Relaxed point defects in ZnBeTe2 (Pna21)

Each is one defect in a periodic cell, named by the atoms that it adds and removes. Nearby atoms may have rearranged, and its site needn't be the most stable one. Unless it was free, the lattice is the bulk crystal's, which may come from another functional.

Zn in place of one Te atom (Be12Te23Zn13, charge +1, atomic moments summing to 0.5 μB), relaxed in r2SCAN:
48
Lattice="-7.162 0 6.8387 0 -8.3064 6.8387 7.162 8.3064 6.8387" pbc="T T T"
Te 0.558 0.91 2.405
Be -0.57 -1.064 3.38
Te -0.519 -0.933 5.837
Te 3.118 5.095 5.922
Te -0.673 -5.287 6.058
Te 2.908 1.135 6.076
Te -4.249 1.156 6.056
Te -0.657 3.044 6.084
Zn -2.956 -1.016 6.795
Be 0.562 1.027 6.796
Zn 0.535 -3.105 6.882
Be 4.167 3.095 6.852
Te -3.081 -5.071 9.264
Zn 1.108 -2.868 9.267
Te 0.509 0.9 9.27
Te -3.114 3.214 9.292
Te 4.077 3.205 9.3
Te -2.914 -1.159 9.448
Te -6.498 -3.034 9.472
Te 4.256 -1.128 9.481
Te 0.661 5.279 9.475
Te 4.258 7.181 9.476
Be 3.014 5.193 10.236
Zn -4.207 -7.278 10.265
Be -4.171 -3.117 10.268
Zn -4.19 1.028 10.293
Zn 2.968 1.032 10.282
Zn -0.643 3.125 10.263
Zn 6.533 3.105 10.266
Zn -0.808 -5.535 10.363
Be 3.157 -3.104 10.383
Be -0.767 -0.76 10.359
Te -4.123 -3.215 12.718
Te -0.517 -0.949 12.717
Te 3.084 5.096 12.692
Te -0.494 7.359 12.697
Te 2.906 1.135 12.904
Te -0.664 3.021 12.892
Be -6.589 -7.251 13.617
Be 4.155 3.111 13.625
Be -3.034 -5.174 13.66
Zn 0.671 -3.103 13.685
Zn -2.984 -1.053 13.684
Zn 4.236 -1.007 13.691
Be 0.578 1.053 13.66
Zn 0.635 5.182 13.672
Te 0.518 0.948 16.115
Be -0.551 -1.044 17.085

Zn in place of one Te atom (Be12Te23Zn13, charge -3, atomic moments summing to 0.5 μB), loosely relaxed in r2SCAN:
48
Lattice="-7.162 0 6.8387 0 -8.3064 6.8387 7.162 8.3064 6.8387" pbc="T T T"
Zn 0.119 0.737 1.969
Be -0.182 -0.943 3.476
Zn 1.66 0.694 3.742
Te -0.506 -0.916 5.937
Te 3.081 5.123 5.857
Te -0.657 -5.245 5.994
Te -4.245 1.157 6.023
Te 2.879 1.173 6.135
Te -0.678 3.04 6.093
Be 4.133 3.138 6.84
Zn 0.642 -3.086 6.885
Zn -2.969 -1.003 6.929
Be 0.554 1.096 6.935
Te -2.88 -5.102 9.303
Te -3.219 3.145 9.32
Te 4.072 3.236 9.3
Te 0.463 0.98 9.371
Te -6.443 -3.052 9.461
Te 0.68 -2.954 9.514
Te 4.259 -1.11 9.473
Te -2.987 -1.047 9.538
Te 0.65 5.265 9.481
Te 4.343 7.143 9.513
Zn -4.074 -7.247 10.222
Zn 0.048 -5.558 10.194
Be -4.058 -3.148 10.168
Be 3.025 -3.111 10.198
Be -0.635 -1.046 10.233
Zn -0.789 3.149 10.216
Zn 6.561 3.138 10.224
Be 2.996 5.225 10.25
Zn 2.94 1.045 10.271
Te -4.077 -3.21 12.677
Te -0.524 -0.938 12.727
Te 3.085 5.109 12.714
Te 2.931 1.146 12.921
Te -0.676 3.05 12.898
Be -6.603 -7.238 13.555
Be -3.01 -5.163 13.73
Zn 0.616 -3.146 13.688
Zn -3.003 -1.007 13.671
Zn 4.252 -1.037 13.74
Be 0.572 1.06 13.661
Be 4.183 3.134 13.704
Zn 0.618 5.248 13.668
Te 0.558 0.94 16.111
Be -0.568 -1.064 17.021
Te -0.521 -0.932 19.446

Be in place of one Te atom (Be13Te23Zn12, charge +2), relaxed in r2SCAN:
48
Lattice="-7.162 0 6.8387 0 -8.3064 6.8387 7.162 8.3064 6.8387" pbc="T T T"
Be -0.695 -1.436 3.516
Be 0.62 1.168 4.804
Te 3.099 5.138 5.796
Te -0.5 -0.919 5.866
Te -0.658 -5.213 5.975
Te -4.222 1.136 5.992
Te 2.884 1.145 6.055
Te -0.624 3.015 6.077
Be 4.129 3.189 6.793
Zn 0.739 -3.149 6.858
Zn -3.063 -1.046 6.883
Be 0.629 1.12 7.059
Te -3.187 3.204 9.245
Te -2.826 -5.135 9.284
Te 4.074 3.221 9.25
Te -6.389 -3.042 9.402
Te 4.247 -1.102 9.441
Te 0.488 0.924 9.395
Te 0.65 5.265 9.439
Te 4.294 7.17 9.429
Te 0.613 -3.039 9.476
Te -3.094 -0.979 9.494
Zn -0.228 -5.467 10.136
Zn -4.774 1.25 10.092
Zn 6.549 3.111 10.145
Zn -4.142 -7.229 10.159
Be -4.033 -3.132 10.187
Be 2.986 -3.058 10.171
Be -0.717 -1.029 10.245
Zn -0.712 3.116 10.24
Be 3.002 5.175 10.213
Zn 2.982 1.048 10.277
Te -4.038 -3.234 12.639
Te -0.51 7.358 12.637
Te -0.534 -0.928 12.687
Te 3.111 5.077 12.675
Te 2.922 1.162 12.897
Te -0.695 3.039 12.866
Be -6.572 -7.198 13.009
Be -3.054 -5.21 13.637
Zn 0.704 -3.041 13.649
Zn 4.217 -1.001 13.625
Be 0.568 1.072 13.615
Zn 0.646 5.188 13.59
Zn -2.947 -1.086 13.674
Be 4.181 3.102 13.663
Te 0.55 0.94 16.069
Be -0.571 -1.055 17

Be in place of one Te atom (Be13Te23Zn12, charge +4), loosely relaxed in r2SCAN:
48
Lattice="-7.162 0 6.8387 0 -8.3064 6.8387 7.162 8.3064 6.8387" pbc="T T T"
Be -0.819 -1.534 3.454
Be 0.631 1.152 5.117
Te -0.5 -0.919 5.812
Te 3.11 5.121 5.786
Te -0.686 -5.223 5.969
Te -4.246 1.111 6.012
Te 2.879 1.117 6.009
Te -0.601 3.003 6.024
Zn 0.728 -3.182 6.785
Zn -3.085 -1.081 6.769
Be 4.154 3.202 6.786
Be 0.578 1.014 7.199
Te -3.121 -5.165 9.208
Te 4.056 3.197 9.218
Te -3.088 3.255 9.193
Te -6.457 -3.026 9.37
Te 0.72 -2.955 9.401
Te -2.884 -1.229 9.389
Te 4.24 -1.128 9.414
Te 0.651 5.285 9.418
Te 4.22 7.154 9.402
Te 0.508 0.976 9.467
Zn 6.513 3.092 10.127
Zn -4.261 -7.339 10.205
Zn -0.867 -4.727 10.244
Be -4.169 -3.171 10.185
Be 3.035 -3.085 10.206
Be -0.577 -1.06 10.244
Zn -3.667 1.025 10.234
Be 2.977 5.15 10.166
Zn 3.043 1.031 10.278
Zn -0.649 3.208 10.284
Te -4.047 -3.267 12.609
Te 3.071 5.056 12.618
Te -0.533 7.347 12.614
Te -0.53 -0.949 12.676
Te 2.91 1.142 12.877
Te -0.693 3.026 12.876
Be -6.605 -7.214 12.993
Be -3.061 -5.247 13.584
Zn 4.209 -0.999 13.603
Be 0.569 1.058 13.602
Be 4.14 3.101 13.579
Zn 0.625 5.194 13.563
Zn 0.748 -3.007 13.662
Zn -2.924 -1.167 13.663
Te 0.488 0.926 16.046
Be -0.59 -1.06 16.987

Be in place of one Te atom (Be13Te23Zn12, charge -4), loosely relaxed in r2SCAN:
48
Lattice="-7.162 0 6.8387 0 -8.3064 6.8387 7.162 8.3064 6.8387" pbc="T T T"
Be 0.33 0.534 2.129
Be -0.499 -0.842 3.398
Te -0.486 -0.9 5.902
Te 3.109 5.118 5.866
Te -4.227 1.185 6.048
Te 2.918 1.186 6.042
Te -0.633 3.032 6.004
Te -0.638 -5.276 6.072
Zn 0.615 -3.078 6.91
Zn -2.915 -0.959 6.938
Be 0.599 1.102 6.858
Be 4.138 3.107 6.863
Te -3.038 -5.045 9.297
Te 0.506 0.94 9.322
Te -3.107 3.196 9.296
Te 4.097 3.241 9.325
Te 0.688 -3.076 9.534
Te -6.525 -2.932 9.508
Te -2.883 -1.067 9.543
Te 4.264 -1.112 9.471
Te 0.643 5.251 9.503
Te 4.242 7.155 9.517
Zn -0.178 -5.951 9.97
Zn -5.037 0.991 10.02
Be -4.136 -3.079 10.184
Be 3.021 -3.12 10.2
Be -0.538 -1.121 10.223
Zn -4.122 -7.219 10.253
Zn 2.957 1.044 10.263
Zn -0.704 3.093 10.26
Zn 6.625 3.171 10.286
Be 2.981 5.222 10.262
Te -4.08 -3.194 12.694
Te -0.488 -0.943 12.726
Te 3.09 5.141 12.729
Te 2.934 1.156 12.918
Te -0.649 3.048 12.936
Zn -2.99 -0.972 13.65
Be -2.941 -5.158 13.689
Zn 0.626 -3.167 13.686
Zn 4.265 -1.024 13.735
Be 0.587 1.047 13.691
Be 4.172 3.156 13.712
Zn 0.618 5.277 13.724
Be -6.531 -7.215 13.864
Te 0.527 0.92 16.137
Be -0.577 -1.075 17.085
Te -0.487 -0.884 19.52

Be in place of one Te atom (Be13Te23Zn12, charge +1, atomic moments summing to 0.5 μB), loosely relaxed in r2SCAN:
48
Lattice="-7.162 0 6.8387 0 -8.3064 6.8387 7.162 8.3064 6.8387" pbc="T T T"
Be -0.245 -0.992 3.426
Be 0.591 0.962 4.509
Te 3.055 5.154 5.843
Te -0.511 -0.892 5.89
Te -0.662 -5.195 5.977
Te -4.228 1.155 6.003
Te 2.81 1.171 5.996
Te -0.714 3.103 6.199
Zn -3.045 -1.043 6.818
Be 4.107 3.185 6.775
Zn 0.719 -3.11 6.878
Be 0.549 1.147 6.97
Te 4.078 3.212 9.241
Te -2.893 -5.16 9.281
Te -3.27 3.081 9.328
Te -6.372 -3.012 9.424
Te 4.237 -1.153 9.427
Te -2.954 -1.132 9.434
Te 0.495 0.949 9.353
Te 0.62 -3.057 9.507
Te 0.689 5.295 9.479
Te 4.476 7.213 9.465
Zn -4.743 0.774 10.022
Zn 6.552 3.158 10.135
Zn -4.131 -7.304 10.154
Be -4.038 -3.19 10.181
Be 2.975 -3.13 10.211
Be -0.611 -1.042 10.246
Zn 2.976 1.02 10.25
Zn -0.733 3.123 10.228
Be 3.088 5.22 10.205
Zn -0.39 -5.429 10.319
Te -4.07 -3.223 12.654
Te -0.564 -0.891 12.696
Te 3.098 5.079 12.663
Te 2.913 1.168 12.882
Te -0.701 3.068 12.871
Be -6.578 -7.187 13.016
Zn -3.021 -1.025 13.638
Be 0.557 1.093 13.617
Zn 0.641 5.222 13.624
Be -3.076 -5.165 13.729
Zn 0.628 -3.018 13.697
Zn 4.193 -0.988 13.688
Be 4.172 3.108 13.659
Te 0.542 0.954 16.077
Be -0.577 -1.047 17.002
Te -0.536 -0.928 19.479

Be in place of one Te atom (Be13Te23Zn12, charge +3, atomic moments summing to 0.4 μB), relaxed in r2SCAN:
48
Lattice="-7.162 0 6.8387 0 -8.3064 6.8387 7.162 8.3064 6.8387" pbc="T T T"
Be -0.739 -1.464 3.486
Be 0.668 1.184 4.844
Te -0.486 -0.92 5.828
Te 3.104 5.125 5.794
Te -0.672 -5.226 5.97
Te -4.235 1.115 5.989
Te 2.905 1.123 6.093
Te -0.61 3.007 6.09
Zn 0.728 -3.172 6.806
Zn -3.048 -1.056 6.813
Be 4.161 3.204 6.791
Be 0.61 1.046 7.049
Te -3.001 -5.146 9.233
Te -3.166 3.202 9.235
Te 4.077 3.215 9.233
Te -6.422 -3.03 9.371
Te 0.649 -3.004 9.432
Te -2.99 -1.109 9.437
Te 4.238 -1.133 9.426
Te 0.499 0.94 9.378
Te 0.645 5.268 9.43
Te 4.266 7.157 9.408
Zn 6.54 3.114 10.139
Zn -4.2 -7.297 10.169
Be -4.108 -3.155 10.189
Be 2.996 -3.085 10.19
Be -0.647 -1.043 10.233
Zn 3.008 1.039 10.247
Zn -0.689 3.138 10.247
Be 2.994 5.165 10.187
Zn -0.633 -5.079 10.278
Zn -4.218 1.062 10.261
Te -4.04 -3.261 12.63
Te 3.104 5.074 12.642
Te -0.525 7.35 12.618
Te -0.522 -0.936 12.67
Te 2.914 1.149 12.864
Te -0.684 3.033 12.859
Be -6.589 -7.214 12.995
Be -3.076 -5.243 13.625
Zn 4.213 -0.995 13.611
Be 0.572 1.067 13.603
Be 4.16 3.097 13.602
Zn 0.643 5.19 13.559
Zn 0.73 -3.015 13.662
Zn -2.915 -1.151 13.67
Te 0.517 0.935 16.053
Be -0.584 -1.059 16.988

Be in place of one Te atom (Be13Te23Zn12, charge -1, atomic moments summing to 0.5 μB), loosely relaxed in r2SCAN:
48
Lattice="-7.162 0 6.8387 0 -8.3064 6.8387 7.162 8.3064 6.8387" pbc="T T T"
Be 0.18 0.748 2.12
Be -0.229 -1.051 3.532
Zn 1.462 0.701 3.903
Te 3.103 5.14 5.837
Te -0.66 -5.229 5.992
Te -0.519 -0.955 5.98
Te -0.635 2.991 5.988
Te 2.856 1.14 6.086
Te -4.281 1.164 6.112
Be 4.149 3.157 6.774
Be 0.497 -7.162 6.867
Zn 0.683 -3.119 6.873
Be 0.554 1.07 6.944
Zn -3.013 -1.006 6.962
Te -2.88 -5.121 9.285
Te -3.159 3.155 9.309
Te 4.119 3.23 9.256
Te 0.491 0.949 9.36
Te -6.379 -3.075 9.459
Te 0.693 -2.998 9.497
Te 4.297 -1.091 9.455
Te 0.741 5.29 9.454
Te 4.517 7.275 9.501
Te -3.03 -1.022 9.562
Zn -0.226 -5.46 9.968
Be -4.003 -3.134 10.205
Be 3.071 -3.102 10.178
Be -0.664 -1.05 10.241
Zn -0.715 3.142 10.22
Zn 6.587 3.104 10.217
Be 3.119 5.235 10.232
Zn -4.094 -7.233 10.309
Zn 2.964 1.043 10.256
Te -4.047 -3.233 12.68
Te -0.503 -0.939 12.712
Te 3.105 5.12 12.692
Te -0.472 7.405 12.663
Te 2.947 1.152 12.898
Te -0.657 3.041 12.88
Zn 0.633 -3.15 13.643
Be 0.6 1.058 13.645
Zn 0.634 5.227 13.645
Be -2.969 -5.181 13.712
Zn -2.96 -1.04 13.653
Zn 4.276 -1.015 13.689
Be 4.185 3.138 13.661
Te 0.611 0.943 16.107
Be -0.515 -1.043 17.036

Be in place of one Te atom (Be13Te23Zn12, charge -3, atomic moments summing to 0.5 μB), loosely relaxed in r2SCAN:
48
Lattice="-7.162 0 6.8387 0 -8.3064 6.8387 7.162 8.3064 6.8387" pbc="T T T"
Be 0.226 0.801 2.127
Be -0.184 -0.874 3.386
Zn 1.755 0.748 3.62
Te -0.484 -0.917 5.896
Te 3.095 5.121 5.851
Te -0.637 -5.269 6.031
Te -4.261 1.156 6.057
Te 2.883 1.155 6.089
Te -0.658 3.037 6.05
Be 4.137 3.124 6.823
Zn 0.651 -3.086 6.87
Zn -2.944 -0.987 6.918
Be 0.561 1.089 6.901
Te -2.908 -5.097 9.301
Te 0.482 0.97 9.344
Te -3.179 3.151 9.314
Te 4.095 3.227 9.292
Te -6.444 -3.038 9.461
Te 0.683 -2.984 9.503
Te -2.96 -1.063 9.529
Te 4.274 -1.115 9.468
Te 0.671 5.278 9.486
Te 4.369 7.173 9.51
Zn -0.058 -5.6 10.065
Be -4.061 -3.143 10.17
Be 3.032 -3.118 10.19
Be -0.612 -1.062 10.228
Zn -0.752 3.142 10.232
Be 3.036 5.233 10.238
Zn -4.088 -7.245 10.256
Zn 2.952 1.035 10.264
Zn 6.579 3.143 10.259
Te -4.061 -3.219 12.676
Te -0.504 -0.941 12.722
Te 3.108 5.113 12.706
Te -0.498 7.385 12.657
Te 2.937 1.148 12.91
Te -0.664 3.046 12.903
Be -2.984 -5.18 13.714
Zn 0.626 -3.151 13.684
Zn -2.984 -1.015 13.66
Zn 4.256 -1.031 13.734
Be 0.584 1.057 13.665
Be 4.194 3.135 13.698
Zn 0.64 5.244 13.672
Be -6.602 -7.259 13.776
Te 0.561 0.945 16.119
Be -0.553 -1.053 17.06

One interstitial Be atom (Be25Te48Zn24, charge +2), relaxed in r2SCAN:
97
Lattice="-7.162 -8.3064 -6.8387 -7.162 8.3064 -6.8387 14.3239 0 -6.8387" pbc="T T T"
Te 0.489 0.917 -18.099
Be 3.007 -3.104 -17.115
Be -0.577 -1.061 -17.108
Zn -4.224 1.041 -17.103
Zn 2.878 0.959 -17.065
Te 3.06 -3.205 -14.654
Te -7.667 -0.934 -14.661
Te -0.51 -0.934 -14.653
Te -4.277 1.146 -14.471
Te 2.891 1.133 -14.453
Te -0.689 3.02 -14.47
Te 3.061 5.105 -14.523
Be 4.12 -5.185 -13.704
Zn 0.608 -3.114 -13.675
Zn -10.102 -1.034 -13.69
Zn -2.965 -1.015 -13.727
Zn 4.187 -1.041 -13.674
Be -6.605 1.044 -13.709
Be 0.553 1.044 -13.693
Be -3.027 3.112 -13.706
Be 4.15 3.085 -13.665
Zn 0.559 5.195 -13.648
Te 0.5 -7.359 -11.24
Te -3.074 -5.1 -11.237
Te 4.083 -5.086 -11.243
Te 0.51 0.935 -11.235
Te -6.668 0.951 -11.243
Te 7.638 0.969 -11.243
Te -10.227 3.213 -11.205
Te -3.062 3.224 -11.243
Te 4.085 3.203 -11.217
Te -6.52 -3.009 -11.07
Te -10.068 -1.125 -11.052
Te -2.895 -1.098 -11.071
Te 0.69 -3.018 -11.045
Te 7.871 -3.031 -11.045
Te 4.274 -1.136 -11.047
Te 0.667 5.291 -11.03
Te 7.842 5.287 -11.046
Te 4.256 7.183 -11.025
Be -4.169 -3.071 -10.54
Zn 6.496 -5.276 -10.252
Zn -7.793 -5.197 -10.279
Zn -0.613 -5.182 -10.277
Be 3.02 -3.104 -10.277
Be -7.741 -1.024 -10.286
Be -0.557 -1.049 -10.296
Be 6.59 -0.984 -10.271
Zn 2.953 1.027 -10.258
Zn -4.212 1.061 -10.292
Zn -0.619 3.112 -10.269
Be -4.118 5.206 -10.277
Be 3.006 5.196 -10.29
Be -0.568 7.274 -10.281
Zn 10.034 1.119 -10.241
Zn -7.69 3.147 -10.235
Zn 6.519 3.15 -10.235
Be 10.183 -3.13 -10.035
Te -4.095 -3.199 -7.801
Te 3.083 -3.207 -7.82
Te -7.685 -0.92 -7.819
Te -0.48 -0.94 -7.824
Te 6.645 -0.935 -7.821
Te -4.089 5.109 -7.816
Te 3.071 5.099 -7.83
Te -4.269 -7.175 -7.626
Te -7.869 -5.313 -7.641
Te -0.681 -5.28 -7.632
Te 2.893 1.139 -7.626
Te 10.048 1.138 -7.623
Te -4.284 1.166 -7.643
Te -7.851 3.027 -7.618
Te -0.692 3.018 -7.631
Te 6.47 3.026 -7.613
Be -6.6 -7.273 -6.881
Be -2.993 -5.241 -6.895
Zn -6.652 -3.132 -6.918
Zn 0.645 -3.127 -6.862
Zn -2.904 -0.915 -6.917
Be 7.71 1.049 -6.86
Be -6.607 1.054 -6.861
Be 0.565 1.061 -6.865
Be -3.016 3.131 -6.866
Be 4.134 3.116 -6.877
Zn 0.617 5.185 -6.889
Zn 4.19 -1.026 -6.839
Zn 11.382 -0.988 -6.805
Zn -6.534 5.192 -6.835
Be -4.165 -3.04 -5.388
Te 0.492 0.932 -4.401
Te -3.075 3.221 -4.402
Te 0.713 -3.011 -4.227
Te -2.939 -1.137 -4.202
Te 4.265 -1.121 -4.208
Be -0.514 -1.073 -3.444
Zn 2.944 1.029 -3.431
Te -0.517 -0.949 -0.992

One Zn vacancy (Be24Te48Zn23, charge -2), relaxed in r2SCAN:
95
Lattice="-7.162 -8.3064 -6.8387 -7.162 8.3064 -6.8387 14.3239 0 -6.8387" pbc="T T T"
Te 0.503 0.964 -18.063
Be 3.031 -3.105 -17.103
Be -0.551 -1.023 -17.114
Zn 2.957 1.046 -17.11
Zn -4.181 1.054 -17.104
Te 3.103 -3.214 -14.642
Te -7.667 -0.937 -14.635
Te -0.502 -0.934 -14.644
Te 3.081 5.097 -14.635
Te -4.258 1.133 -14.457
Te 2.906 1.126 -14.459
Te -0.68 3.02 -14.456
Be 4.212 -5.226 -13.719
Zn 0.659 -3.114 -13.689
Zn -10.133 -1.021 -13.67
Zn -2.95 -1.031 -13.662
Zn 4.33 -1.026 -13.73
Be -6.594 1.057 -13.684
Be 0.576 1.054 -13.691
Be -3.009 3.112 -13.69
Be 4.141 3.109 -13.693
Zn 0.633 5.187 -13.682
Te 0.516 -7.359 -11.211
Te -3.074 -5.095 -11.226
Te 4.122 -5.09 -11.226
Te 7.865 -2.983 -11.164
Te -6.652 0.95 -11.223
Te 0.527 0.944 -11.219
Te 7.669 0.936 -11.235
Te -10.252 3.235 -11.239
Te -3.067 3.211 -11.22
Te 4.094 3.213 -11.219
Te 4.292 -1.141 -11.058
Te -6.474 -3.019 -11.02
Te 0.691 -3.019 -11.04
Te -10.051 -1.124 -11.035
Te -2.893 -1.132 -11.03
Te 0.688 5.293 -11.034
Te 7.852 5.295 -11.032
Te 4.269 7.175 -11.036
Zn 6.618 -5.076 -10.28
Be 3.037 -3.109 -10.286
Be 10.101 -3.093 -10.275
Be 6.649 -1.104 -10.275
Be -0.558 -1.041 -10.266
Zn 2.99 1.008 -10.26
Zn 10.126 1.033 -10.279
Zn -7.819 3.119 -10.259
Zn -0.613 3.122 -10.258
Zn 6.557 3.11 -10.266
Be -4.144 5.197 -10.264
Be 3.023 5.199 -10.264
Be -0.562 7.267 -10.26
Zn -0.635 -5.173 -10.245
Be -4.126 -3.115 -10.198
Be -7.721 -1.021 -10.197
Zn -4.213 1.025 -10.233
Zn -7.793 -5.18 -10.14
Te -4.211 -3.232 -7.789
Te 3.073 -3.211 -7.808
Te -7.568 -1.014 -7.785
Te -0.515 -0.937 -7.804
Te 6.654 -0.937 -7.794
Te -4.09 5.09 -7.799
Te 3.076 5.099 -7.798
Te -4.278 -7.165 -7.614
Te -0.682 -5.282 -7.614
Te -4.261 1.122 -7.607
Te 2.9 1.134 -7.615
Te 10.05 1.133 -7.627
Te -7.85 3.029 -7.619
Te -0.679 3.023 -7.618
Te 6.488 3.025 -7.618
Te -7.8 -5.204 -7.548
Be -6.654 -7.209 -6.873
Be -3.049 -5.132 -6.894
Zn -3.01 -1.134 -6.874
Be -6.636 1.006 -6.895
Zn 0.616 -3.113 -6.834
Zn 4.213 -1.035 -6.834
Zn 11.372 -1.024 -6.849
Be 0.56 1.04 -6.846
Be 7.728 1.04 -6.845
Be -3.021 3.096 -6.846
Be 4.153 3.109 -6.848
Zn -6.554 5.19 -6.834
Zn 0.623 5.189 -6.796
Te 0.495 0.958 -4.384
Te -3.058 3.22 -4.384
Te 0.683 -3.021 -4.193
Te -2.9 -1.141 -4.212
Te 4.263 -1.126 -4.193
Be -0.576 -1.037 -3.44
Zn 2.934 1.043 -3.406
Te -0.503 -0.939 -0.973
